Relaxed structures from a DFT study of a recoiling N atom in AlN (P63mc); wurtzite structure, bonded to 4 Al, 192-atom cell at 0 K, 3° from pointing at a bonded neighbour, on a line that passes 0.1 Å from the Al atom 1.9 Å ahead

They can include metastable forms, forms that only their symmetry keeps from distorting, and reference structures, such as a clean host or a free molecule. Many lattices were held, and may come from another functional. Learned potentials proposed many of the starting structures, and made any amorphous part.

A supercell after a recoil (96 Al and 96 N atoms), relaxed in r2SCAN:
192
Lattice="4.6548 8.0624 -9.9511 -4.6548 -8.0624 -9.9511 -4.6548 13.4373 0" pbc="T T T"
N 0.011 1.778 -18.161
N -1.569 4.481 -18.181
N -3.133 7.169 -18.15
N -4.658 9.857 -18.097
N -3.113 12.534 -18.137
Al -1.528 0.867 -17.611
Al -0.047 3.556 -17.594
Al -1.561 6.247 -17.554
Al -3.099 8.95 -17.522
Al -4.655 11.662 -17.535
N -3.123 3.641 -15.756
N -1.513 0.841 -15.74
Al 1.544 4.547 -15.727
N -4.692 6.284 -15.682
N -1.584 6.271 -15.674
N 0.004 8.969 -15.719
N -1.561 11.638 -15.653
N -3.095 14.32 -15.662
N -0.061 3.55 -15.632
N -3.112 8.947 -15.637
N -4.663 11.634 -15.634
N -6.198 8.954 -15.526
Al -3.054 1.823 -15.27
Al -1.569 -0.906 -15.056
Al -0.003 1.765 -15.082
Al -4.653 4.472 -15.076
Al -1.578 4.485 -15.058
Al -3.12 7.158 -15.052
Al -0.052 7.197 -15.103
Al -1.54 9.844 -15.08
Al -3.103 12.536 -15.071
Al -4.625 9.862 -15.006
N -2.606 2.076 -13.537
N 0.072 1.733 -13.163
N -4.65 4.462 -13.182
Al 1.549 6.339 -13.152
N -6.218 7.146 -13.15
N -3.132 7.163 -13.158
N -0.086 7.244 -13.201
N 1.569 9.829 -13.196
N -1.556 9.853 -13.181
N -3.101 12.525 -13.172
N 0.008 12.5 -13.195
N -1.517 15.18 -13.173
N -4.691 -0.987 -13.123
N -1.6 -0.939 -13.139
N -1.531 4.558 -13.148
N -4.651 9.857 -13.147
N 1.542 4.469 -12.877
Al -0.054 3.53 -12.73
Al -1.541 16.966 -12.712
Al -1.573 0.885 -12.616
Al -6.189 3.551 -12.568
Al -1.548 6.312 -12.555
Al -3.094 8.95 -12.557
Al 0.001 8.972 -12.57
Al -4.656 11.638 -12.579
Al -1.552 11.624 -12.595
Al -3.068 14.299 -12.608
Al 0.04 14.277 -12.641
Al -3.086 3.591 -12.549
Al -4.656 6.246 -12.545
Al -6.143 8.909 -12.473
Al -3.136 -1.775 -12.367
Al -4.942 0.752 -12.442
N -3.454 1.663 -12.366
Al 1.532 4.71 -11.046
N 1.549 6.434 -10.756
N -4.773 -4.538 -10.73
N -1.535 0.859 -10.723
N -6.216 3.574 -10.67
N -7.755 6.249 -10.673
N -4.645 6.238 -10.663
N -1.524 6.278 -10.655
N -6.071 8.884 -10.692
N -3.058 8.953 -10.67
N 0.006 8.992 -10.675
N 3.122 8.955 -10.658
N -4.614 11.641 -10.7
N -1.556 11.649 -10.696
N 1.525 11.621 -10.684
N 0.064 14.272 -10.741
N -3.074 14.351 -10.674
N -0.014 19.677 -10.673
N -4.881 0.849 -10.562
N 0.103 3.55 -10.602
N -3.046 3.66 -10.628
N -1.664 16.971 -10.61
N -3.131 -1.652 -10.487
Al -3.191 1.769 -10.369
Al -1.484 -0.884 -10.155
Al -0.082 1.696 -10.235
Al -1.425 15.111 -10.233
Al -4.628 -6.226 -10.109
Al -4.784 -0.895 -10.086
Al -7.767 4.478 -10.086
Al -4.644 4.468 -10.078
Al -6.207 7.182 -10.097
Al -3.104 7.159 -10.089
Al 0.016 7.2 -10.107
Al 3.094 7.174 -10.115
Al -4.656 9.826 -10.108
Al 1.573 9.844 -10.089
Al -1.539 9.855 -10.088
Al -3.09 12.518 -10.09
Al 0.005 12.497 -10.114
Al 1.552 15.221 -10.091
Al -6.323 1.811 -10.033
Al -1.516 4.503 -10.04
Al -0.066 17.918 -10.041
Al 1.561 3.082 -9.222
Al -3.106 -1.926 -8.474
N -1.513 -0.899 -8.261
N -3.103 1.775 -8.315
N 0.119 1.901 -8.292
N -1.644 15.335 -8.281
N -4.686 -0.938 -8.206
N -6.242 1.793 -8.156
N -4.669 4.462 -8.183
N -6.198 7.139 -8.19
N 3.097 7.126 -8.209
N -3.103 7.162 -8.186
N 0.006 7.155 -8.188
N -4.635 9.853 -8.204
N -1.542 9.854 -8.187
N 1.55 9.852 -8.18
N -3.101 12.543 -8.199
N -0.043 12.574 -8.228
N -1.55 4.489 -8.146
N 1.554 4.4 -7.986
N -3.105 -3.565 -7.713
Al -4.639 0.873 -7.679
Al -1.588 0.887 -7.7
Al -3.122 3.543 -7.659
Al -6.172 8.927 -7.655
Al 1.537 11.676 -7.663
Al -6.218 3.58 -7.592
Al -7.756 6.271 -7.614
Al -4.652 6.252 -7.609
Al -1.555 6.289 -7.59
Al 1.549 6.253 -7.615
Al 0.001 8.944 -7.602
Al -3.1 8.955 -7.611
Al -4.664 11.626 -7.62
Al -1.553 11.634 -7.598
Al -3.106 14.287 -7.572
Al -0.016 14.345 -7.616
Al -0.089 3.639 -7.427
Al -1.468 17.084 -7.41
N -1.521 0.917 -5.801
N -3.101 3.559 -5.744
N -4.642 6.247 -5.705
N 1.542 6.25 -5.684
N -1.545 6.269 -5.693
N -6.164 8.923 -5.693
N 0.009 8.947 -5.687
N -3.101 8.955 -5.716
N -4.637 11.642 -5.734
N -1.551 11.637 -5.707
N -3.101 14.331 -5.709
N -0.014 3.58 -5.591
N -3.103 -1.778 -5.219
Al -1.505 -0.865 -5.156
Al -3.097 1.771 -5.153
Al -0.004 1.769 -5.086
Al -4.65 4.449 -5.145
Al -1.597 4.48 -5.095
Al -6.198 7.147 -5.147
Al -3.103 7.169 -5.132
Al 0.005 7.156 -5.076
Al -1.556 9.842 -5.112
Al -4.656 9.853 -5.136
Al -3.097 12.523 -5.102
Al -1.559 15.208 -5.057
Al 1.543 4.492 -5.048
N -1.454 -0.831 -3.254
N 0.024 1.784 -3.223
N -1.581 4.451 -3.229
N -3.108 7.162 -3.234
N -1.659 9.825 -3.227
N -4.692 9.857 -3.226
N -3.085 12.524 -3.213
Al -1.535 0.899 -2.592
Al -3.108 3.537 -2.622
Al -0.056 3.546 -2.56
Al -1.599 6.208 -2.625
Al -3.181 8.947 -2.621
Al -4.65 11.653 -2.621
Al -3.102 14.312 -2.598
N -1.613 6.239 -0.75
N -3.21 8.946 -0.717
Al -1.536 4.444 -0.172

A supercell after a recoil (96 Al and 96 N atoms), relaxed in r2SCAN:
192
Lattice="4.6548 8.0624 -9.9511 -4.6548 -8.0624 -9.9511 -4.6548 13.4373 0" pbc="T T T"
N -4.561 9.911 -18.213
N -0.006 1.772 -18.118
N -1.58 4.486 -18.121
N -3.132 7.168 -18.147
N -3.093 12.555 -18.131
Al -1.55 0.899 -17.557
Al -0.01 3.578 -17.556
Al -1.548 6.263 -17.552
Al -3.059 8.953 -17.573
Al -4.632 11.689 -17.565
N -1.56 0.872 -15.654
N -3.13 3.572 -15.652
N -4.648 6.258 -15.655
N -3.127 8.942 -15.683
N -0.013 8.972 -15.661
N -4.67 11.614 -15.673
N -0.079 3.53 -15.603
N -1.557 6.27 -15.648
N -1.556 11.638 -15.643
N -3.107 14.317 -15.621
Al 1.549 4.476 -15.357
Al -1.561 -0.903 -15.069
Al -3.104 1.779 -15.067
Al -4.659 4.459 -15.055
Al -1.573 4.47 -15.062
Al -3.093 7.158 -15.057
Al -0.002 7.176 -15.064
Al -4.668 9.828 -15.097
Al -1.566 9.843 -15.073
Al -3.111 12.527 -15.056
Al -0.015 1.773 -15.045
Al -6.12 7.092 -14.921
N -3.105 -3.6 -13.172
N -4.663 -0.907 -13.195
N -1.558 -0.912 -13.2
N -3.105 1.776 -13.17
N -4.665 4.479 -13.167
N -1.58 4.485 -13.156
N 1.551 4.483 -13.245
N -3.123 7.166 -13.168
N -0.012 7.173 -13.167
N -4.688 9.824 -13.234
N -1.565 9.832 -13.186
N 1.555 9.85 -13.165
N 0.021 12.526 -13.18
N 0.004 1.766 -13.111
N -6.197 7.154 -13.113
N -3.108 12.519 -13.138
N -1.556 15.202 -13.11
Al 0.008 3.609 -12.665
Al -1.561 17.049 -12.668
Al -4.654 0.87 -12.565
Al -1.574 0.858 -12.57
Al -6.213 3.582 -12.575
Al -3.121 3.566 -12.584
Al -1.563 6.285 -12.591
Al 1.552 6.259 -12.642
Al -3.134 8.956 -12.57
Al -0.001 8.956 -12.579
Al -4.699 11.602 -12.615
Al -1.524 11.614 -12.616
Al -3.107 14.304 -12.579
Al 0.027 14.313 -12.593
Al -3.113 -1.808 -12.5
Al -4.651 6.261 -12.517
Al -6.227 8.958 -12.466
N -4.815 -4.567 -10.684
N -6.216 -1.796 -10.687
N -3.11 -1.599 -10.722
N -4.683 0.914 -10.675
N -1.534 0.912 -10.671
N -6.223 3.581 -10.678
N -3.12 3.557 -10.69
N -0.01 3.631 -10.71
N -7.76 6.258 -10.657
N -1.563 6.299 -10.697
N 1.552 6.27 -10.71
N -6.055 8.847 -10.696
N -3.073 8.976 -10.681
N 0.024 8.957 -10.686
N -4.69 11.602 -10.735
N -1.512 11.61 -10.729
N 1.525 11.657 -10.676
N 0.011 14.333 -10.684
N -1.538 17.059 -10.711
N 0.009 19.728 -10.695
N -4.64 6.222 -10.644
N 3.091 8.925 -10.644
N -3.096 14.301 -10.508
Al -0.064 1.866 -10.202
Al -1.609 4.516 -10.177
Al 1.552 4.504 -10.169
Al -3.113 12.337 -10.225
Al -1.475 15.293 -10.207
Al 0.05 17.952 -10.173
Al -4.649 -6.235 -10.075
Al -4.633 -0.922 -10.096
Al -1.587 -0.934 -10.102
Al -6.204 1.796 -10.095
Al -3.117 1.761 -10.102
Al -7.754 4.498 -10.08
Al -4.667 4.457 -10.082
Al -6.214 7.187 -10.073
Al -3.13 7.188 -10.095
Al 0.004 7.171 -10.124
Al 3.101 7.161 -10.101
Al -4.703 9.811 -10.083
Al -1.525 9.825 -10.098
Al 1.572 9.868 -10.089
Al 0.003 12.533 -10.099
Al 1.579 15.221 -10.099
Al -3.1 14.172 -8.502
N -1.647 4.535 -8.268
N -3.104 12.405 -8.311
N -4.672 -0.886 -8.186
N -1.52 -0.872 -8.194
N -6.189 1.798 -8.192
N -3.07 1.788 -8.195
N 0.093 1.861 -8.183
N 1.552 4.446 -8.219
N -4.669 4.467 -8.182
N -6.207 7.146 -8.165
N 3.099 7.145 -8.195
N -3.121 7.181 -8.194
N 0.002 7.152 -8.216
N -4.649 9.846 -8.177
N -1.537 9.837 -8.198
N 1.548 9.856 -8.187
N -0.032 12.558 -8.198
N -1.629 15.291 -8.192
Al -0.137 3.726 -7.786
Al -1.416 17.157 -7.787
N -3.106 -3.586 -7.679
Al -3.106 -1.79 -7.617
Al -4.642 0.887 -7.609
Al -1.537 0.885 -7.588
Al -6.214 3.585 -7.594
Al -3.14 3.573 -7.617
Al -7.759 6.288 -7.586
Al -4.666 6.269 -7.602
Al -1.579 6.315 -7.631
Al 1.548 6.287 -7.61
Al -6.209 8.945 -7.601
Al -3.108 8.965 -7.604
Al 0.009 8.951 -7.61
Al -4.677 11.614 -7.605
Al -1.546 11.615 -7.61
Al 1.544 11.649 -7.601
Al -0.007 14.328 -7.588
Al -3.11 15.849 -6.721
N 0.103 3.489 -5.84
N -1.657 16.92 -5.845
N -3.103 -1.705 -5.678
N -1.553 0.901 -5.702
N -3.078 3.566 -5.726
N -4.64 6.247 -5.695
N -1.532 6.24 -5.742
N 1.544 6.256 -5.729
N -3.075 8.948 -5.704
N 0.002 8.949 -5.717
N -4.643 11.661 -5.71
N -1.565 11.658 -5.721
N -6.127 8.907 -5.649
N -3.104 14.412 -5.615
Al -1.556 -0.899 -5.103
Al -3.118 1.78 -5.106
Al -4.639 4.464 -5.12
Al -1.543 4.464 -5.136
Al 1.548 4.532 -5.054
Al -6.194 7.146 -5.097
Al -3.091 7.153 -5.124
Al -0.005 7.167 -5.113
Al -4.628 9.849 -5.114
Al -1.542 9.853 -5.117
Al -3.105 12.562 -5.129
Al -0.088 1.725 -4.963
N -1.523 4.465 -3.268
N -1.539 -0.882 -3.212
N -0.011 1.787 -3.154
N -3.092 7.154 -3.229
N -4.629 9.865 -3.211
N -1.54 9.856 -3.225
N -3.096 12.556 -3.233
Al -1.561 0.894 -2.563
Al -3.068 3.578 -2.614
Al -1.532 6.252 -2.627
Al -3.082 8.949 -2.645
Al -4.644 11.664 -2.64
Al -3.104 14.334 -2.579
Al 0.016 3.594 -2.505
N -3.092 8.947 -0.746
Al -1.52 4.465 -0.126
